Relaxed surfaces of Hf3C2As2 (P-3m1)

Miller indices refer to the conventional cell with roughly a = 3.3 Å, c = 11.5 Å. A slab's termination, or an adsorbate's site, needn't be the most stable one. Unless it was free, the lattice is the bulk crystal's, which may come from another functional.

A (0001) slab (4 As, 4 C and 6 Hf atoms), relaxed in r2SCAN:
14
Lattice="3.3929 0 0 0 5.8768 0 0 0 23.7705" pbc="T T F"
As 1.696 3.691 7.188
As 3.392 5.636 7.232
Hf 1.696 0.956 9.349
Hf 3.392 3.925 9.434
C 3.392 1.952 10.503
C 1.696 4.937 10.558
Hf 3.392 0.014 11.903
Hf 1.696 2.953 11.903
C 1.696 0.968 13.247
C 3.392 3.954 13.302
Hf 3.392 1.98 14.371
Hf 1.696 4.949 14.456
As 3.392 0.269 16.573
As 1.696 2.214 16.617
